Relaxed structures from a DFT study of MoF2 adsorbed on Mo(110) precovered with 6.2 I per nm²

They can include metastable forms and reference structures, such as a clean host or a free molecule. Learned potentials proposed many of the starting structures, and made any amorphous part.

A slab (F2I7Mo65), relaxed in rev-vdW-DF2 with the first 32 atoms held:
74
Lattice="10.9074 0 0 -3.6358 10.2836 0 0 0 22.5" pbc="T T F"
Mo 0 0 6
Mo 2.727 0 6
Mo 5.454 0 6
Mo 8.181 0 6
Mo -0.909 2.571 6
Mo 1.818 2.571 6
Mo 4.545 2.571 6
Mo 7.272 2.571 6
Mo -1.818 5.142 6
Mo 0.909 5.142 6
Mo 3.636 5.142 6
Mo 6.363 5.142 6
Mo -2.727 7.713 6
Mo 0 7.713 6
Mo 2.727 7.713 6
Mo 5.454 7.713 6
Mo 0.909 1.285 8.226
Mo 3.636 1.285 8.226
Mo 6.363 1.285 8.226
Mo 9.089 1.285 8.226
Mo 0 3.856 8.226
Mo 2.727 3.856 8.226
Mo 5.454 3.856 8.226
Mo 8.181 3.856 8.226
Mo -0.909 6.427 8.226
Mo 1.818 6.427 8.226
Mo 4.545 6.427 8.226
Mo 7.272 6.427 8.226
Mo -1.818 8.998 8.226
Mo 0.909 8.998 8.226
Mo 3.636 8.998 8.226
Mo 6.363 8.998 8.226
Mo 4.525 2.55 10.426
Mo 6.375 5.133 10.437
Mo -2.714 7.738 10.426
Mo 2.747 7.699 10.429
Mo 0.002 0.012 10.478
Mo 8.165 -0.001 10.459
Mo 1.808 2.565 10.478
Mo 7.27 2.578 10.485
Mo 9.991 2.576 10.492
Mo 3.632 5.129 10.455
Mo 9.083 5.141 10.485
Mo 0.905 5.157 10.459
Mo 0.002 7.718 10.463
Mo 5.464 7.721 10.455
Mo -0.891 10.271 10.454
Mo 1.814 10.28 10.463
Mo 1.01 8.927 12.529
Mo 0.976 1.238 12.575
Mo 6.341 1.299 12.57
Mo 2.654 3.884 12.569
Mo -0.929 6.443 12.57
Mo 4.566 6.412 12.591
Mo 6.312 9.057 12.569
Mo 3.645 1.282 12.741
Mo 9.069 1.293 12.745
Mo 5.404 3.825 12.683
Mo -0.015 3.873 12.745
Mo 8.115 3.903 12.711
Mo 1.836 6.391 12.688
Mo 7.284 6.484 12.683
Mo -1.812 8.991 12.741
Mo 3.676 8.993 12.688
Mo 6.338 5.16 14.666
F 8.041 3.955 14.822
I -0.05 9.677 14.943
I 7.335 0.443 15.003
I -0.137 2.025 14.965
I 3.831 3.094 14.968
I 0.209 5.791 15.003
I 7.45 8.211 14.968
I 4.046 6.781 15.265
F 6.46 5.072 16.606

A slab (F2I7Mo65), relaxed in rev-vdW-DF2 with the first 32 atoms held:
74
Lattice="10.9074 0 0 -3.6358 10.2836 0 0 0 22.5" pbc="T T F"
Mo 0 0 6
Mo 2.727 0 6
Mo 5.454 0 6
Mo 8.181 0 6
Mo -0.909 2.571 6
Mo 1.818 2.571 6
Mo 4.545 2.571 6
Mo 7.272 2.571 6
Mo -1.818 5.142 6
Mo 0.909 5.142 6
Mo 3.636 5.142 6
Mo 6.363 5.142 6
Mo -2.727 7.713 6
Mo 0 7.713 6
Mo 2.727 7.713 6
Mo 5.454 7.713 6
Mo 0.909 1.285 8.226
Mo 3.636 1.285 8.226
Mo 6.363 1.285 8.226
Mo 9.089 1.285 8.226
Mo 0 3.856 8.226
Mo 2.727 3.856 8.226
Mo 5.454 3.856 8.226
Mo 8.181 3.856 8.226
Mo -0.909 6.427 8.226
Mo 1.818 6.427 8.226
Mo 4.545 6.427 8.226
Mo 7.272 6.427 8.226
Mo -1.818 8.998 8.226
Mo 0.909 8.998 8.226
Mo 3.636 8.998 8.226
Mo 6.363 8.998 8.226
Mo 8.166 0.018 10.437
Mo 4.54 2.549 10.439
Mo 6.387 5.125 10.439
Mo 2.737 7.728 10.443
Mo 8.172 7.708 10.448
Mo 5.462 0.005 10.47
Mo 1.811 2.571 10.451
Mo 7.254 2.58 10.482
Mo 9.985 2.577 10.491
Mo -1.809 5.125 10.475
Mo 0.899 5.158 10.458
Mo 3.619 5.16 10.453
Mo 0.002 7.714 10.482
Mo 5.452 7.718 10.456
Mo -3.626 10.272 10.461
Mo -0.892 10.265 10.458
Mo 0.98 1.235 12.564
Mo 9.099 1.3 12.634
Mo 2.681 3.881 12.58
Mo -0.952 6.438 12.564
Mo 4.582 6.4 12.56
Mo 7.265 6.429 12.635
Mo 0.964 8.981 12.561
Mo 3.643 8.995 12.646
Mo 6.304 9.053 12.567
Mo 3.618 1.3 12.681
Mo 6.422 1.285 12.689
Mo 0.047 3.827 12.727
Mo 5.396 3.846 12.662
Mo 1.835 6.443 12.746
Mo -1.831 8.975 12.748
Mo 8.14 3.929 12.772
Mo 6.576 3.617 14.807
F 8.579 3.934 14.926
I 7.386 8.022 14.933
I -0.158 1.838 14.968
I 0.181 5.697 14.963
I 3.563 7.38 14.971
I -0.159 9.738 14.956
I 3.746 3.307 15.091
I 6.911 1.001 15.519
F 6.369 5.116 15.988

A slab (F2I7Mo65), relaxed in rev-vdW-DF2 with the first 32 atoms held:
74
Lattice="10.9074 0 0 -3.6358 10.2836 0 0 0 22.5" pbc="T T F"
Mo 0 0 6
Mo 2.727 0 6
Mo 5.454 0 6
Mo 8.181 0 6
Mo -0.909 2.571 6
Mo 1.818 2.571 6
Mo 4.545 2.571 6
Mo 7.272 2.571 6
Mo -1.818 5.142 6
Mo 0.909 5.142 6
Mo 3.636 5.142 6
Mo 6.363 5.142 6
Mo -2.727 7.713 6
Mo 0 7.713 6
Mo 2.727 7.713 6
Mo 5.454 7.713 6
Mo 0.909 1.285 8.226
Mo 3.636 1.285 8.226
Mo 6.363 1.285 8.226
Mo 9.089 1.285 8.226
Mo 0 3.856 8.226
Mo 2.727 3.856 8.226
Mo 5.454 3.856 8.226
Mo 8.181 3.856 8.226
Mo -0.909 6.427 8.226
Mo 1.818 6.427 8.226
Mo 4.545 6.427 8.226
Mo 7.272 6.427 8.226
Mo -1.818 8.998 8.226
Mo 0.909 8.998 8.226
Mo 3.636 8.998 8.226
Mo 6.363 8.998 8.226
Mo 8.197 0.004 10.445
Mo 4.566 2.554 10.442
Mo 0.902 5.119 10.422
Mo -2.706 7.702 10.447
Mo 2.701 7.734 10.421
Mo 0.003 -0.001 10.482
Mo 2.71 0.01 10.469
Mo 5.456 0.011 10.457
Mo 1.822 2.564 10.478
Mo 7.271 2.579 10.463
Mo 9.978 2.59 10.453
Mo 3.649 5.124 10.48
Mo 6.346 5.151 10.463
Mo 9.081 5.152 10.469
Mo -0.005 7.71 10.464
Mo 5.451 7.713 10.492
Mo 6.391 1.28 12.545
Mo 8.141 3.898 12.542
Mo 0.828 1.34 12.566
Mo 2.802 3.771 12.586
Mo -0.884 6.43 12.568
Mo 4.423 6.505 12.589
Mo 6.446 8.947 12.566
Mo 0.965 9.043 12.598
Mo 9.078 1.279 12.74
Mo -0.001 3.878 12.731
Mo 1.778 6.374 12.654
Mo 3.631 1.311 12.777
Mo 5.445 3.854 12.76
Mo 7.265 6.445 12.764
Mo -1.798 9.009 12.761
Mo 3.597 9.001 12.771
Mo 2.047 7.848 14.641
I 5.568 5.679 14.94
I 5.266 9.72 14.933
I 1.896 0.595 14.977
I 5.385 1.928 15.02
I 9.203 3.163 14.973
I 1.766 4.721 14.998
I -1.951 7.132 14.989
F 0.701 8.573 15.82
F 3.39 7.696 16.052

A slab (F2I7Mo65), relaxed in rev-vdW-DF2 with the first 32 atoms held:
74
Lattice="10.9074 0 0 -3.6358 10.2836 0 0 0 22.5" pbc="T T F"
Mo 0 0 6
Mo 2.727 0 6
Mo 5.454 0 6
Mo 8.181 0 6
Mo -0.909 2.571 6
Mo 1.818 2.571 6
Mo 4.545 2.571 6
Mo 7.272 2.571 6
Mo -1.818 5.142 6
Mo 0.909 5.142 6
Mo 3.636 5.142 6
Mo 6.363 5.142 6
Mo -2.727 7.713 6
Mo 0 7.713 6
Mo 2.727 7.713 6
Mo 5.454 7.713 6
Mo 0.909 1.285 8.226
Mo 3.636 1.285 8.226
Mo 6.363 1.285 8.226
Mo 9.089 1.285 8.226
Mo 0 3.856 8.226
Mo 2.727 3.856 8.226
Mo 5.454 3.856 8.226
Mo 8.181 3.856 8.226
Mo -0.909 6.427 8.226
Mo 1.818 6.427 8.226
Mo 4.545 6.427 8.226
Mo 7.272 6.427 8.226
Mo -1.818 8.998 8.226
Mo 0.909 8.998 8.226
Mo 3.636 8.998 8.226
Mo 6.363 8.998 8.226
Mo 8.2 0.011 10.44
Mo 0.911 5.151 10.449
Mo 2.75 7.696 10.438
Mo 8.159 7.72 10.437
Mo -0.921 10.27 10.443
Mo 5.43 0.011 10.453
Mo -0.885 2.561 10.458
Mo 1.818 2.569 10.481
Mo 4.525 2.576 10.457
Mo 7.27 2.577 10.451
Mo -1.805 5.137 10.461
Mo 3.655 5.139 10.475
Mo 6.353 5.152 10.492
Mo -0.006 7.712 10.456
Mo 5.439 7.726 10.482
Mo 7.269 10.275 10.47
Mo 0.942 1.241 12.56
Mo 6.322 1.321 12.58
Mo 8.253 3.803 12.563
Mo 2.703 3.893 12.562
Mo 1.815 6.434 12.636
Mo 7.262 6.415 12.636
Mo -0.981 6.465 12.568
Mo -1.814 8.992 12.647
Mo 0.947 8.97 12.559
Mo 3.626 1.265 12.747
Mo 9.069 1.298 12.684
Mo 5.495 3.819 12.728
Mo 0.018 3.877 12.746
Mo 6.382 8.945 12.688
Mo 3.624 9.055 12.66
Mo 4.465 6.441 12.772
Mo 4.245 8.023 14.806
I 0.352 5.791 14.934
F 4.612 6.028 14.925
I -0.142 2.046 14.958
I 3.776 3.075 14.962
I 7.302 4.671 14.966
I -0.313 9.612 14.968
I 7.221 0.51 15.092
I 6.825 8.572 15.516
F 2.764 7.716 15.986

A slab (I7Mo64), relaxed in rev-vdW-DF2 with the first 32 atoms held:
71
Lattice="10.9074 0 0 -3.6358 10.2836 0 0 0 22.5" pbc="T T F"
Mo 0 0 6
Mo 2.727 0 6
Mo 5.454 0 6
Mo 8.181 0 6
Mo -0.909 2.571 6
Mo 1.818 2.571 6
Mo 4.545 2.571 6
Mo 7.272 2.571 6
Mo -1.818 5.142 6
Mo 0.909 5.142 6
Mo 3.636 5.142 6
Mo 6.363 5.142 6
Mo -2.727 7.713 6
Mo 0 7.713 6
Mo 2.727 7.713 6
Mo 5.454 7.713 6
Mo 0.909 1.285 8.226
Mo 3.636 1.285 8.226
Mo 6.363 1.285 8.226
Mo 9.089 1.285 8.226
Mo 0 3.856 8.226
Mo 2.727 3.856 8.226
Mo 5.454 3.856 8.226
Mo 8.181 3.856 8.226
Mo -0.909 6.427 8.226
Mo 1.818 6.427 8.226
Mo 4.545 6.427 8.226
Mo 7.272 6.427 8.226
Mo -1.818 8.998 8.226
Mo 0.909 8.998 8.226
Mo 3.636 8.998 8.226
Mo 6.363 8.998 8.226
Mo 4.538 2.583 10.447
Mo 6.372 5.135 10.404
Mo 8.167 7.715 10.447
Mo 5.457 0.003 10.47
Mo 8.166 0.012 10.461
Mo 10.902 0.002 10.476
Mo -0.893 2.56 10.474
Mo 1.814 2.575 10.476
Mo 7.291 2.575 10.468
Mo 9.092 5.123 10.468
Mo 0.893 5.152 10.461
Mo 3.621 5.15 10.472
Mo -0.001 7.709 10.47
Mo 2.737 7.705 10.458
Mo 5.441 7.724 10.472
Mo -0.896 10.274 10.454
Mo 4.627 6.369 12.531
Mo 0.962 8.96 12.548
Mo 0.979 1.236 12.569
Mo 6.328 1.333 12.556
Mo 5.468 3.836 12.645
Mo 2.665 3.887 12.575
Mo 8.131 3.892 12.566
Mo -0.965 6.445 12.556
Mo 7.295 6.42 12.645
Mo 6.313 9.046 12.575
Mo 3.64 1.3 12.744
Mo -1.83 8.99 12.744
Mo 9.098 1.295 12.762
Mo -0.006 3.845 12.761
Mo 1.808 6.421 12.757
Mo 3.638 9.009 12.757
I 7.34 0.638 15.012
I -0.032 1.951 15.008
I 3.988 3.249 14.973
I 0.026 5.721 15.012
I 3.554 7.128 14.955
I 7.356 8.012 14.973
I -0.128 9.732 14.966
